Relaxed point defects in B12Si2Mg (Pbam)

Each is one defect in a periodic cell, named by the atoms that it adds and removes. Nearby atoms may have rearranged, and its site needn't be the most stable one. Unless it was free, the lattice is the bulk crystal's, which may come from another functional.

One interstitial Si atom (B96Mg8Si17, charge +1, atomic moments summing to 0.5 μB), loosely relaxed in r2SCAN:
121
Lattice="0 8.4234 -6.0916 0 8.4234 6.0916 11.0037 0 0" pbc="T T T"
B 10.524 7.072 -5.095
B 0.828 8.18 -4.663
B 10.098 8.715 -4.649
B 6.377 8.173 -4.468
B 4.657 8.707 -4.474
B 10.549 5.644 -4.005
B 5.094 7.056 -4.004
B 5.948 9.854 -4.009
B 0.438 11.235 -3.998
Mg 3.506 5.565 -3.187
B 9.34 4.703 -3.051
Si 7.38 5.206 -3.06
B 1.107 5.528 -3.063
B 6.656 7.149 -3.053
Si 1.819 7.569 -3.067
B 3.839 8 -3.075
B 7.186 8.924 -3.06
B 4.387 9.761 -3.072
B 9.871 11.349 -3.051
Si 3.645 11.692 -3.066
B 1.676 12.178 -3.059
Si 9.142 9.419 -3.048
B 10.567 5.645 -2.104
B 5.084 7.064 -2.104
B 5.952 9.866 -2.118
B 0.448 11.243 -2.117
B 6.387 8.184 -1.655
B 4.636 8.726 -1.657
B 10.148 3.957 -1.648
B 0.875 4.494 -1.645
B 10.142 12.38 -1.65
B 0.868 12.93 -1.647
B 4.622 3.955 -1.47
B 6.381 4.484 -1.483
B 10.139 8.705 -1.462
B 4.625 12.401 -1.465
B 6.37 12.938 -1.472
B 0.88 8.182 -1.441
B 0.418 1.406 -0.991
B 5.923 2.839 -1.029
B 5.079 5.609 -1.013
B 10.593 7.061 -1.004
B 0.429 9.823 -1.008
B 5.925 11.288 -1.015
B 5.067 14.048 -0.977
Mg 7.435 9.783 -0.065
Mg 1.896 11.364 -0.067
B 1.619 0.459 -0.002
Si 3.69 0.802 -0.021
B 9.9 1.263 -0.013
Mg 7.419 1.362 0.031
B 4.394 2.944 -0.03
Si 9.219 3.18 -0.021
B 7.162 3.754 -0.032
B 3.841 4.696 -0.013
Si 1.781 5.256 -0.009
B 6.591 5.465 -0.035
Mg 9.117 5.563 0.037
B 1.089 7.199 0
Si 7.313 7.391 -0.035
B 9.361 7.97 -0.01
B 1.674 8.921 -0.007
Si 3.721 9.5 -0.036
B 9.939 9.683 -0.012
B 4.427 11.419 -0.01
Si 9.227 11.608 -0.007
B 7.172 12.194 -0.019
B 3.835 13.127 -0.001
Si 1.817 13.773 -0.021
B 6.579 13.914 -0.009
Mg 9.084 13.993 -0.036
B 0.993 15.608 0.019
Si 7.284 15.824 -0.022
B 9.307 16.409 -0.015
Mg 2.019 2.811 0.122
Mg 3.56 7.107 0.141
B 0.394 1.404 0.979
B 5.91 2.84 0.956
B 5.1 5.602 0.962
B 10.595 7.069 0.999
B 0.436 9.832 0.987
B 5.962 11.279 0.976
B 5.078 14.06 0.982
B 4.627 3.958 1.421
B 6.378 4.483 1.421
B 0.882 8.195 1.443
B 10.143 8.712 1.443
B 4.653 12.38 1.436
B 6.396 12.922 1.438
B 10.132 3.951 1.63
B 0.859 4.492 1.629
B 6.417 8.178 1.59
B 4.688 8.727 1.581
B 10.139 12.383 1.633
B 0.864 12.924 1.607
B 5.113 7.027 2.043
B 10.554 5.638 2.095
B 6.009 9.856 2.056
B 0.453 11.245 2.083
B 9.327 4.692 3.036
Si 7.371 5.186 3.019
B 1.117 5.52 3.027
B 6.695 7.139 2.986
B 3.879 7.961 2.972
B 7.22 8.924 3.008
Si 9.165 9.423 3.028
B 4.438 9.705 2.996
B 9.89 11.351 3.038
Si 3.642 11.542 3.028
B 1.674 12.168 3.027
Si 1.855 7.437 3.05
B 5.155 7.037 3.882
B 5.992 9.862 3.945
B 10.549 5.641 3.98
B 0.458 11.238 3.994
B 6.415 8.171 4.411
B 4.706 8.723 4.4
B 10.117 8.712 4.627
B 0.842 8.175 4.654
Si 3.366 7.012 4.998
B 10.547 7.064 5.081

One interstitial Si atom (B96Mg8Si17, charge -1, atomic moments summing to 0.4 μB), loosely relaxed in r2SCAN:
121
Lattice="0 8.4234 -6.0916 0 8.4234 6.0916 11.0037 0 0" pbc="T T T"
B 0.823 8.174 -4.704
B 10.091 8.712 -4.675
B 4.686 8.715 -4.451
B 6.4 8.173 -4.449
B 10.538 5.647 -4.029
B 5.966 9.859 -4.008
B 0.423 11.234 -4.01
B 5.162 7.057 -3.909
Mg 3.447 5.594 -3.365
B 9.333 4.702 -3.071
Si 7.379 5.224 -3.063
B 1.089 5.541 -3.071
Si 1.826 7.572 -3.097
B 7.207 8.939 -3.051
Si 9.153 9.422 -3.064
B 4.411 9.757 -3.062
B 9.868 11.351 -3.07
Si 3.66 11.677 -3.079
B 1.676 12.175 -3.08
B 6.699 7.179 -3.007
B 3.871 8.008 -3.047
B 10.555 5.646 -2.123
B 5.109 7.079 -2.07
B 5.988 9.882 -2.111
B 0.445 11.246 -2.136
B 10.142 3.96 -1.666
B 0.866 4.498 -1.663
B 10.136 12.382 -1.671
B 0.856 12.926 -1.673
B 6.421 8.22 -1.628
B 4.663 8.744 -1.643
B 4.623 3.975 -1.479
B 6.381 4.495 -1.486
B 0.88 8.185 -1.465
B 10.142 8.71 -1.477
B 4.657 12.357 -1.493
B 6.362 12.969 -1.467
B 5.966 11.303 -1.052
B 4.978 14.075 -1.119
B 0.426 1.421 -1.007
B 5.911 2.845 -1.037
B 5.089 5.629 -1.005
B 10.589 7.067 -1.024
B 0.432 9.826 -1.019
Mg 7.39 1.345 -0.062
Mg 1.922 11.357 -0.083
B 3.795 13.052 -0.077
Mg 9.052 13.996 -0.088
B 1.619 0.46 -0.034
Si 3.7 0.745 -0.037
B 9.891 1.268 -0.038
B 4.395 2.944 -0.043
Si 9.212 3.184 -0.035
B 7.159 3.754 -0.038
B 3.853 4.706 -0.025
Si 1.785 5.236 -0.039
B 6.598 5.473 -0.033
Mg 9.107 5.57 0.002
B 1.087 7.192 -0.025
Si 7.321 7.407 -0.022
B 9.363 7.976 -0.023
B 1.677 8.916 -0.024
Si 3.738 9.506 -0.035
B 9.944 9.688 -0.024
Mg 7.405 9.81 -0.018
B 4.428 11.422 -0.026
Si 9.218 11.61 -0.024
B 7.182 12.182 -0.026
Si 1.759 13.746 -0.037
B 6.572 13.908 -0.025
B 0.971 15.611 -0.048
Si 7.254 15.821 -0.027
B 9.292 16.413 -0.041
Si 3.574 15.149 0.099
Mg 3.534 7.108 0.226
Mg 2.112 2.773 0.318
B 0.385 1.398 0.95
B 5.915 2.84 0.946
B 5.107 5.609 0.961
B 10.594 7.069 0.976
B 0.442 9.827 0.972
B 5.982 11.293 1.014
B 10.516 15.492 0.96
B 5.085 14.069 1.069
B 4.63 3.957 1.406
B 6.381 4.486 1.419
B 0.896 8.177 1.431
B 10.148 8.712 1.427
B 4.661 12.35 1.427
B 6.393 12.953 1.427
B 10.126 3.954 1.61
B 0.858 4.497 1.613
B 6.414 8.191 1.593
B 4.672 8.726 1.594
B 10.137 12.383 1.611
B 0.858 12.928 1.6
B 5.108 7.042 2.049
B 10.554 5.639 2.074
B 5.996 9.864 2.063
B 0.452 11.248 2.071
B 9.318 4.695 3.014
Si 7.36 5.21 3.015
B 1.125 5.534 3.016
B 6.667 7.154 2.983
Si 1.875 7.466 3.038
B 3.855 7.961 2.994
B 7.204 8.916 3.011
Si 9.153 9.427 3.009
B 4.421 9.701 3.003
B 9.885 11.355 3.017
Si 3.649 11.559 3.028
B 1.672 12.176 3.02
B 10.544 5.644 3.949
B 5.084 7.018 3.877
B 5.96 9.847 3.943
B 0.457 11.243 3.981
B 6.363 8.153 4.405
B 4.667 8.694 4.39
B 0.846 8.184 4.614
B 10.112 8.726 4.605
B 10.525 7.08 5.043

One interstitial B atom (B97Mg8Si16, charge +1), loosely relaxed in r2SCAN:
121
Lattice="0 8.4234 -6.0916 0 8.4234 6.0916 11.0037 0 0" pbc="T T T"
B 0.914 8.153 -4.654
B 10.199 8.683 -4.676
B 7.45 9.389 -4.673
B 6.273 8.097 -4.36
B 4.584 8.671 -4.409
B 10.561 5.622 -4.001
B 0.474 11.229 -3.997
B 5.001 6.971 -3.943
B 5.865 9.824 -3.912
Si 9.16 9.444 -3.152
B 1.135 5.512 -3.059
B 9.886 11.354 -3.06
B 9.332 4.684 -3.044
Si 7.361 5.161 -3.025
B 6.581 7.067 -2.981
Si 1.855 7.438 -3.045
B 3.799 7.935 -3.002
B 7.111 8.865 -2.994
B 4.327 9.711 -2.983
Si 3.644 11.668 -3.025
B 1.685 12.169 -3.047
B 10.566 5.621 -2.12
B 0.447 11.225 -2.118
B 5.023 6.987 -2.045
B 5.923 9.827 -2.044
B 0.88 4.486 -1.655
B 10.158 3.941 -1.632
B 6.345 8.125 -1.583
B 4.619 8.674 -1.593
B 10.139 12.368 -1.644
B 0.87 12.91 -1.647
B 0.855 8.158 -1.477
B 10.098 8.675 -1.479
B 4.633 3.924 -1.431
B 6.374 4.465 -1.432
B 4.636 12.37 -1.432
B 6.39 12.907 -1.424
B 5.93 2.81 -0.979
B 5.069 5.567 -0.958
B 10.576 7.039 -1.022
B 0.405 9.798 -1.03
B 5.928 11.256 -0.966
B 5.091 14.012 -0.973
Mg 7.819 1.427 -0.864
Mg 1.947 2.875 -0.051
Mg 9.094 5.536 -0.084
Mg 3.578 15.492 -0.078
B 1.706 0.457 -0.017
Si 3.734 1.029 0.019
B 10.031 1.264 -0.02
B 4.447 2.936 0.027
Si 9.267 3.157 0.039
B 7.192 3.712 0
B 3.851 4.66 0.027
Si 1.787 5.257 -0.004
B 6.587 5.423 0.02
B 1.071 7.183 -0.02
Si 7.292 7.35 0.03
B 9.331 7.945 -0.015
B 1.647 8.892 -0.02
Si 3.703 9.465 0.021
B 9.912 9.665 -0.025
Mg 1.898 11.295 -0.04
B 4.424 11.39 0.02
Si 9.217 11.591 -0.001
B 7.167 12.171 0.023
B 3.84 13.098 0.015
Si 1.787 13.676 -0.002
B 6.584 13.912 0.037
Mg 9.042 14.015 -0.032
B 1.113 15.6 -0.018
B 9.409 16.391 -0.006
Mg 3.596 7.067 0.09
Mg 7.422 9.761 0.083
Si 7.323 15.967 0.065
B 0.482 1.383 0.991
B 5.976 2.773 0.988
B 5.096 5.553 1.032
B 10.578 7.036 0.982
B 0.416 9.802 0.982
B 5.922 11.257 1.015
B 5.07 14.012 1.016
B 10.616 15.459 0.978
B 0.872 8.156 1.434
B 10.132 8.676 1.418
B 4.648 3.91 1.474
B 6.402 4.425 1.471
B 4.628 12.369 1.473
B 6.373 12.903 1.469
B 10.158 3.955 1.645
B 0.877 4.489 1.634
B 10.136 12.366 1.633
B 0.869 12.905 1.63
B 6.373 8.137 1.66
B 4.634 8.677 1.654
B 10.559 5.627 2.095
B 5.07 6.986 2.128
B 5.936 9.826 2.108
B 0.45 11.222 2.088
B 9.335 4.693 3.045
B 1.136 5.516 3.037
Si 1.868 7.442 3.025
Si 9.184 9.387 3.012
B 4.357 9.716 3.048
B 9.887 11.34 3.046
B 1.684 12.165 3.032
Si 7.372 5.166 3.061
B 6.639 7.103 3.072
B 3.829 7.935 3.058
B 7.173 8.888 3.054
Si 3.638 11.659 3.056
B 10.566 5.629 3.982
B 5.063 7.001 4.004
B 5.906 9.836 3.963
B 0.469 11.224 3.974
B 6.348 8.149 4.473
B 4.639 8.689 4.463
B 0.908 8.15 4.621
B 10.166 8.694 4.631
B 10.606 7.038 5.088
B 0.481 9.795 5.067

One interstitial B atom (B97Mg8Si16, charge +3), loosely relaxed in r2SCAN:
121
Lattice="0 8.4234 -6.0916 0 8.4234 6.0916 11.0037 0 0" pbc="T T T"
B 10.147 8.686 -4.653
B 0.891 8.174 -4.636
B 6.35 8.142 -4.451
B 9.978 10.504 -4.465
B 4.626 8.683 -4.426
B 10.539 5.634 -3.983
B 5.039 7 -3.983
B 5.936 9.832 -3.977
B 0.501 11.241 -3.946
B 1.112 5.533 -3.054
B 9.299 4.692 -3.042
Si 7.342 5.185 -3.043
B 6.615 7.113 -3.04
Si 1.864 7.458 -3.042
B 3.819 7.945 -3.035
B 7.131 8.882 -3.05
Si 9.078 9.297 -3.003
B 4.358 9.721 -3.032
B 9.889 11.361 -2.975
Si 3.636 11.653 -3.045
B 1.689 12.179 -3.014
B 10.543 5.641 -2.109
B 5.038 7.003 -2.097
B 5.937 9.833 -2.087
B 0.468 11.232 -2.05
B 10.144 3.947 -1.66
B 0.836 4.502 -1.651
B 6.352 8.147 -1.632
B 4.624 8.688 -1.63
B 10.121 12.371 -1.6
B 0.848 12.917 -1.624
B 6.367 4.475 -1.453
B 4.616 12.362 -1.454
B 4.612 3.94 -1.444
B 0.883 8.16 -1.448
B 10.17 8.695 -1.441
B 6.365 12.886 -1.449
B 5.907 2.836 -1.025
B 5.062 5.586 -0.99
B 10.583 7.047 -1.004
B 0.436 9.811 -0.975
B 5.916 11.247 -0.998
B 5.071 14.004 -1.007
B 10.55 15.474 -0.977
Mg 2.31 2.846 -0.931
Mg 7.265 1.307 -0.06
Si 9.138 3.159 -0.059
Mg 9.044 5.607 -0.076
B 1.682 0.503 -0.028
B 9.92 1.253 -0.041
B 4.448 2.956 0.02
B 7.123 3.728 0.012
B 3.832 4.661 0.019
Si 1.774 5.187 0.035
B 6.563 5.449 0.006
Mg 3.555 7.067 0.006
B 1.073 7.156 0
Si 7.256 7.376 -0.001
B 9.322 7.963 -0.009
B 1.662 8.888 0.009
Si 3.711 9.467 0.006
B 9.911 9.667 0.001
B 4.415 11.387 -0.002
Si 9.186 11.572 0.013
B 7.146 12.156 0.005
B 3.831 13.104 -0.006
Si 1.778 13.704 -0.002
B 6.564 13.865 0.001
Mg 3.614 15.498 -0.04
B 1.071 15.626 -0.001
Si 7.263 15.785 0.002
B 9.314 16.392 -0.003
Si 3.733 1.041 0.051
Mg 7.366 9.758 0.094
Mg 1.945 11.29 0.089
Mg 9.039 13.967 0.064
B 0.492 1.397 0.974
B 5.919 2.83 1.029
B 5.065 5.588 1.007
B 10.562 7.041 0.98
B 0.407 9.8 0.997
B 5.905 11.258 1.012
B 5.07 14.016 1.005
B 10.58 15.468 0.996
B 0.855 8.153 1.45
B 10.115 8.682 1.449
B 4.624 12.381 1.436
B 4.617 3.942 1.465
B 6.36 4.472 1.464
B 6.366 12.898 1.458
B 0.855 4.482 1.645
B 6.346 8.145 1.646
B 4.615 8.685 1.645
B 10.114 12.374 1.636
B 0.843 12.919 1.633
B 10.132 3.944 1.658
B 10.535 5.638 2.104
B 5.037 7.002 2.107
B 5.925 9.832 2.114
B 0.414 11.225 2.085
B 6.621 7.117 3.045
Si 1.844 7.451 3.043
B 7.158 8.892 3.046
Si 9.112 9.395 3.031
B 9.835 11.334 3.03
Si 3.655 11.668 3.001
B 1.652 12.172 3.023
B 9.297 4.697 3.056
Si 7.336 5.177 3.052
B 1.098 5.521 3.051
B 3.809 7.939 3.052
B 4.35 9.71 3.054
B 0.391 11.226 3.935
B 10.519 5.626 4.001
B 5.043 7 3.985
B 5.926 9.831 3.981
B 6.352 8.141 4.447
B 4.62 8.687 4.465
B 0.858 8.167 4.632
B 10.12 8.687 4.609
B 0.424 9.824 5.072

One interstitial B atom (B97Mg8Si16, charge -1), loosely relaxed in r2SCAN:
121
Lattice="0 8.4234 -6.0916 0 8.4234 6.0916 11.0037 0 0" pbc="T T T"
B 1.368 7.984 -4.804
B 10.7 7.17 -4.69
B 0.541 9.625 -4.672
B 9.982 8.753 -4.5
B 6.36 8.175 -4.438
B 4.621 8.721 -4.444
B 5.057 7.037 -3.969
B 5.919 9.852 -3.984
B 10.603 5.626 -3.9
B 0.467 11.204 -3.903
B 0.369 8.335 -3.553
Si 2.059 7.209 -3.16
B 9.333 4.677 -3.041
Si 7.367 5.204 -3.037
B 1.154 5.417 -3.02
B 6.631 7.152 -3.024
B 3.869 7.983 -2.985
B 7.108 8.951 -3.017
Si 8.989 9.521 -2.988
B 4.345 9.743 -3.025
B 9.843 11.384 -3.042
Si 3.634 11.687 -3.03
B 1.669 12.18 -3.021
B 10.554 5.581 -2.083
B 5.069 7.036 -2.063
B 5.913 9.865 -2.073
B 0.394 11.269 -2.091
B 10.144 3.905 -1.652
B 0.645 8.227 -1.698
B 10.101 12.426 -1.658
B 0.834 12.931 -1.657
B 0.872 4.418 -1.643
B 6.364 8.183 -1.614
B 4.64 8.718 -1.603
B 4.637 3.961 -1.449
B 6.388 4.49 -1.438
B 9.966 8.745 -1.428
B 4.618 12.406 -1.441
B 6.369 12.933 -1.436
B 5.94 2.842 -0.992
B 5.082 5.607 -0.981
B 10.5 7.047 -1.04
B 0.335 9.839 -1.017
B 5.909 11.288 -0.986
B 5.062 14.055 -0.974
B 1.057 7.194 -0.163
B 1.696 0.505 -0.113
B 1.628 8.906 -0.126
Mg 1.886 11.306 -0.091
B 0.998 15.545 -0.108
Si 3.715 1.082 -0.038
Mg 7.478 1.332 0.018
B 4.421 2.982 -0.001
Si 9.282 3.116 -0.008
B 7.177 3.745 0.014
B 3.845 4.691 -0.003
Si 1.799 5.236 -0.037
B 6.579 5.464 0.015
Si 7.273 7.391 0.02
B 9.302 7.961 0.025
Si 3.692 9.5 -0.009
B 9.877 9.691 0.034
Mg 7.391 9.79 0.032
B 4.41 11.423 0.009
Si 9.176 11.639 -0.008
B 7.146 12.198 0.012
B 3.82 13.133 0.007
Si 1.747 13.693 -0.043
B 6.577 13.907 0.018
Si 7.34 15.795 0.034
B 10.083 1.235 0.083
Mg 1.712 2.778 0.078
Mg 9.066 5.518 0.05
Mg 3.565 7.087 0.105
Mg 9.344 14.081 0.111
Mg 3.468 15.541 0.127
B 9.433 16.347 0.081
B 10.59 7.043 0.927
B 5.925 2.84 0.999
B 5.081 5.597 1.013
B 0.412 9.799 0.952
B 5.91 11.283 1.007
B 5.063 14.044 1.011
B 0.899 8.15 1.347
B 4.62 3.953 1.454
B 6.373 4.482 1.465
B 10.142 8.681 1.459
B 4.612 12.395 1.462
B 6.362 12.926 1.466
B 10.164 3.922 1.619
B 0.884 4.465 1.629
B 6.358 8.167 1.645
B 4.622 8.712 1.65
B 10.14 12.384 1.63
B 0.873 12.899 1.62
B 10.576 5.611 2.046
B 5.055 7.025 2.118
B 5.946 9.849 2.104
B 0.446 11.224 2.056
B 9.325 4.711 2.997
Si 7.359 5.201 3.049
B 1.134 5.515 3.017
B 6.629 7.135 3.05
Si 1.866 7.447 2.98
B 7.186 8.907 3.036
B 9.87 11.331 3.011
B 1.681 12.122 3.025
B 3.828 7.964 3.055
Si 9.152 9.398 3.064
B 4.384 9.739 3.058
Si 3.646 11.663 3.054
B 10.541 5.668 3.908
B 0.448 11.178 3.922
B 5.051 7.035 4.008
B 5.969 9.847 3.991
B 0.85 8.148 4.541
B 6.391 8.159 4.461
B 4.66 8.71 4.46
B 10.142 8.709 4.657
B 10.547 7.086 4.919
B 0.464 9.766 4.935

One interstitial B atom (B97Mg8Si16, charge -3), loosely relaxed in r2SCAN:
121
Lattice="0 8.4234 -6.0916 0 8.4234 6.0916 11.0037 0 0" pbc="T T T"
Mg 7.814 9.881 -5.016
B 0.873 8.17 -4.662
B 10.143 8.643 -4.684
B 6.266 8.038 -4.468
B 4.559 8.617 -4.473
B 10.544 5.633 -4.024
B 4.934 6.911 -4.009
B 5.838 9.745 -3.97
B 0.444 11.301 -4.002
B 9.318 4.705 -3.063
Si 7.323 5.112 -3.063
B 1.104 5.528 -3.063
B 6.457 6.962 -3.062
Si 1.806 7.441 -3.063
B 3.743 7.869 -3.063
B 7.09 8.591 -3.064
Si 9.071 8.888 -3.056
B 4.296 9.654 -3.065
Si 3.635 11.635 -3.065
B 9.889 11.578 -3.062
B 1.699 12.217 -3.063
B 8.544 10.755 -3.027
B 5.835 9.748 -2.155
B 10.545 5.635 -2.1
B 4.932 6.911 -2.12
B 0.448 11.304 -2.121
B 10.129 3.96 -1.656
B 0.866 4.503 -1.659
B 6.266 8.04 -1.66
B 4.557 8.62 -1.656
B 0.908 12.985 -1.653
B 10.199 12.502 -1.641
B 4.632 3.897 -1.458
B 0.876 8.167 -1.46
B 4.641 12.323 -1.481
B 6.382 12.863 -1.472
B 6.366 4.424 -1.448
B 10.147 8.638 -1.438
Mg 7.796 9.862 -1.068
B 0.44 1.421 -0.996
B 5.948 2.756 -0.993
B 5.042 5.528 -1.004
B 10.611 7.029 -0.956
B 0.414 9.834 -1.048
B 5.902 11.192 -1.012
B 5.079 13.975 -1.023
Mg 1.934 11.319 -0.089
Mg 9.044 14.017 -0.138
Mg 3.634 15.484 -0.087
B 1.667 0.504 0.004
Si 3.707 1.028 -0.016
B 9.954 1.287 -0.008
B 4.419 2.93 -0.014
Si 9.229 3.213 -0.009
B 7.163 3.698 -0.008
B 3.84 4.639 -0.008
Si 1.801 5.28 -0.038
B 6.574 5.437 -0.016
Mg 3.634 7.062 0.043
B 1.11 7.213 0
Si 7.258 7.455 0.013
B 9.354 7.979 0.014
B 1.668 8.927 -0.037
Si 3.707 9.45 -0.02
B 9.955 9.711 -0.023
B 4.417 11.354 -0.022
Si 9.227 11.634 -0.04
B 7.163 12.123 -0.029
B 3.839 13.063 -0.027
Si 1.802 13.705 0.003
B 6.573 13.862 -0.019
B 1.109 15.638 -0.03
Si 7.259 15.885 -0.049
B 9.352 16.405 -0.046
Mg 1.939 2.896 0.075
Mg 9.042 5.596 0.136
B 10.607 15.457 0.924
B 0.412 1.413 1.018
B 5.906 2.769 0.974
B 5.079 5.553 0.988
B 10.62 7.098 0.992
B 0.438 9.843 0.967
B 5.949 11.18 0.953
B 5.044 13.953 0.969
B 4.644 3.899 1.446
B 6.384 4.441 1.437
B 0.9 8.213 1.432
B 10.142 8.739 1.438
B 4.632 12.321 1.421
B 6.367 12.847 1.412
B 10.197 4.075 1.607
B 0.905 4.561 1.619
B 6.353 8.141 1.635
B 4.635 8.682 1.624
B 10.126 12.383 1.618
B 0.864 12.927 1.624
B 10.629 5.734 2.097
B 5.047 6.992 2.093
B 5.948 9.821 2.082
B 0.45 11.253 2.079
B 9.404 4.864 3.029
Si 7.38 5.149 3.03
B 1.209 5.578 3.029
B 6.604 7.093 3.029
Si 1.882 7.517 3.03
B 3.829 7.953 3.028
B 7.165 8.884 3.029
Si 9.131 9.416 3.03
B 4.379 9.709 3.027
B 9.877 11.353 3.027
Si 3.641 11.645 3.027
B 1.678 12.185 3.027
B 10.63 5.736 3.965
B 5.048 6.994 3.961
B 5.947 9.823 3.974
B 0.453 11.254 3.977
B 6.352 8.143 4.421
B 4.636 8.684 4.431
B 0.899 8.214 4.629
B 10.141 8.739 4.622
B 10.619 7.097 5.067

One interstitial B atom (B97Mg8Si16, charge +2, atomic moments summing to 0.5 μB), loosely relaxed in r2SCAN:
121
Lattice="0 8.4234 -6.0916 0 8.4234 6.0916 11.0037 0 0" pbc="T T T"
B 10.572 7.058 -5.085
B 10.157 8.693 -4.652
B 0.893 8.164 -4.641
B 6.351 8.143 -4.453
B 4.625 8.685 -4.43
B 9.924 10.439 -4.436
B 10.54 5.641 -3.989
B 5.038 7.003 -3.986
B 5.938 9.831 -3.981
B 0.498 11.226 -3.963
B 9.302 4.7 -3.056
B 1.111 5.533 -3.055
Si 7.345 5.187 -3.045
B 6.612 7.112 -3.042
Si 1.861 7.455 -3.043
B 3.817 7.945 -3.036
B 7.132 8.88 -3.047
Si 9.079 9.296 -2.991
B 4.359 9.722 -3.033
B 9.89 11.362 -2.989
Si 3.633 11.657 -3.047
B 1.685 12.184 -3.027
B 10.539 5.642 -2.114
B 5.037 7.003 -2.096
B 5.938 9.831 -2.087
B 0.467 11.235 -2.056
B 10.121 3.96 -1.665
B 0.83 4.504 -1.654
B 6.352 8.145 -1.631
B 4.624 8.688 -1.631
B 10.117 12.362 -1.613
B 0.857 12.913 -1.624
B 6.371 4.475 -1.451
B 4.615 12.359 -1.453
B 4.616 3.939 -1.442
B 0.882 8.156 -1.449
B 10.161 8.687 -1.44
B 6.364 12.887 -1.448
B 5.915 2.834 -1.016
B 5.064 5.585 -0.989
B 10.579 7.043 -1.003
B 0.431 9.805 -0.982
B 5.916 11.245 -0.994
B 5.068 14.002 -1.003
Mg 2.28 2.839 -0.9
Mg 7.331 1.325 -0.059
B 9.876 1.271 -0.057
Si 9.156 3.156 -0.057
B 1.67 0.511 -0.028
B 4.449 2.957 0.019
B 7.137 3.733 0.01
B 3.832 4.661 0.019
Si 1.768 5.187 0.036
B 6.567 5.448 0.007
Mg 9.072 5.58 -0.023
Mg 3.55 7.062 0.003
B 1.072 7.157 -0.001
Si 7.266 7.369 -0.001
B 9.328 7.957 -0.002
B 1.658 8.887 0.007
Si 3.709 9.461 0.009
B 9.914 9.664 0.001
Mg 1.928 11.295 0.041
B 4.414 11.385 0
Si 9.191 11.572 0.006
B 7.146 12.157 0.006
B 3.828 13.101 -0.004
Si 1.78 13.709 0.001
B 6.563 13.866 0.003
Mg 9.058 13.977 0.033
Mg 3.598 15.497 -0.046
B 1.077 15.631 -0.003
Si 7.269 15.781 0.002
B 9.316 16.39 -0.012
Si 3.72 1.056 0.05
Mg 7.376 9.758 0.102
B 0.503 1.408 1.015
B 5.926 2.828 1.022
B 5.067 5.587 1.007
B 10.57 7.044 0.992
B 0.409 9.802 0.996
B 5.906 11.257 1.013
B 5.065 14.016 1.004
B 4.62 12.379 1.44
B 4.622 3.941 1.464
B 6.364 4.473 1.463
B 0.862 8.155 1.452
B 10.116 8.685 1.451
B 6.363 12.899 1.459
B 10.117 3.952 1.632
B 0.849 4.48 1.65
B 6.349 8.144 1.648
B 4.616 8.685 1.649
B 10.113 12.382 1.625
B 0.847 12.924 1.629
B 10.549 5.639 2.117
B 5.038 7.003 2.109
B 5.927 9.831 2.118
B 0.414 11.233 2.079
B 6.62 7.116 3.05
Si 1.844 7.45 3.043
B 7.162 8.891 3.05
Si 9.12 9.401 3.035
B 9.834 11.345 3.022
Si 3.648 11.665 3.014
B 1.646 12.175 3.026
B 9.298 4.694 3.051
Si 7.341 5.18 3.054
B 1.103 5.517 3.06
B 3.809 7.939 3.056
B 4.352 9.71 3.058
B 0.378 11.232 3.933
B 10.521 5.624 3.996
B 5.043 7.002 3.99
B 5.93 9.831 3.989
B 6.354 8.144 4.453
B 4.622 8.688 4.47
B 0.857 8.158 4.634
B 10.138 8.684 4.601
B 10.551 7.056 5.096
B 0.412 9.824 5.07
